Relaxed surfaces of WTi4C5 (I4/m)

Miller indices refer to the conventional cell with roughly a = 6.8 Å, c = 4.3 Å. A slab's termination, or an adsorbate's site, needn't be the most stable one. Unless it was free, the lattice is the bulk crystal's, which may come from another functional.

A (001) slab (25 C, 20 Ti and 5 W atoms), relaxed in r2SCAN:
50
Lattice="6.8407 0 0 0 6.8407 0 0 0 23.3804" pbc="T T F"
C 4.812 0.684 7.344
C 0.684 2.029 7.344
C 6.157 4.812 7.344
C 2.029 6.157 7.344
C 3.42 3.42 7.357
Ti 2.735 1.365 7.457
Ti 5.475 2.735 7.457
Ti 1.365 4.105 7.457
Ti 4.105 5.475 7.457
W 0 0 7.564
C 0 0 9.518
C 2.734 1.37 9.508
C 5.471 2.734 9.508
C 1.37 4.107 9.508
C 4.107 5.471 9.508
Ti 4.762 0.677 9.578
Ti 0.677 2.078 9.578
W 3.42 3.42 9.595
Ti 6.163 4.762 9.578
Ti 2.078 6.163 9.578
W 0 0 11.69
C 4.786 0.689 11.69
Ti 2.753 1.365 11.69
C 0.689 2.054 11.69
Ti 5.476 2.753 11.69
C 3.42 3.42 11.69
Ti 1.365 4.088 11.69
C 6.152 4.786 11.69
Ti 4.088 5.476 11.69
C 2.054 6.152 11.69
Ti 4.762 0.677 13.803
Ti 0.677 2.078 13.803
W 3.42 3.42 13.785
Ti 6.163 4.762 13.803
Ti 2.078 6.163 13.803
C 0 0 13.862
C 2.734 1.37 13.873
C 5.471 2.734 13.873
C 1.37 4.107 13.873
C 4.107 5.471 13.873
W 0 0 15.816
Ti 2.735 1.365 15.923
Ti 5.475 2.735 15.923
Ti 1.365 4.105 15.923
Ti 4.105 5.475 15.923
C 4.812 0.684 16.037
C 0.684 2.029 16.037
C 3.42 3.42 16.024
C 6.157 4.812 16.037
C 2.029 6.157 16.037

A (310) slab (25 C, 20 Ti and 5 W atoms), relaxed in r2SCAN:
50
Lattice="4.3202 0 0 2.1601 10.8162 0 0 0 23.4289" pbc="T T F"
C 4.32 2.169 7.361
C 2.16 4.328 7.383
C 4.32 6.512 7.352
C 2.16 8.655 7.388
C 4.32 10.791 7.357
Ti 2.16 2.154 7.469
Ti 4.32 4.327 7.475
Ti 2.16 6.5 7.487
Ti 2.16 10.811 7.504
W 4.32 8.655 7.564
C 0 -0.001 9.54
C 2.16 2.16 9.534
C 4.32 4.324 9.536
C 2.16 6.488 9.531
C 4.32 8.66 9.526
Ti 2.16 0.057 9.6
Ti 4.32 2.175 9.584
W 2.16 4.32 9.584
Ti 4.32 6.452 9.626
Ti 2.16 8.636 9.602
W 0 0 11.714
C 2.16 0 11.714
Ti 2.16 2.159 11.733
C 4.32 2.166 11.704
C 2.16 4.333 11.721
Ti 4.32 4.308 11.714
Ti 2.16 6.508 11.715
C 4.32 6.483 11.708
C 2.16 8.65 11.725
Ti 4.32 8.657 11.696
Ti 4.32 2.181 13.827
Ti 2.16 4.364 13.803
W 4.32 6.496 13.845
Ti 2.16 8.641 13.845
Ti 4.32 10.759 13.829
C 0 0.001 13.889
C 2.16 2.156 13.903
C 4.32 4.328 13.898
C 2.16 6.492 13.893
C 4.32 8.656 13.895
Ti 4.32 0.005 15.925
W 2.16 2.161 15.865
Ti 4.32 4.316 15.942
C 4.32 2.162 16.041
Ti 2.16 6.489 15.954
C 4.32 6.488 16.046
Ti 4.32 8.662 15.96
C 2.16 0.026 16.072
C 2.16 4.304 16.076
C 2.16 8.648 16.067
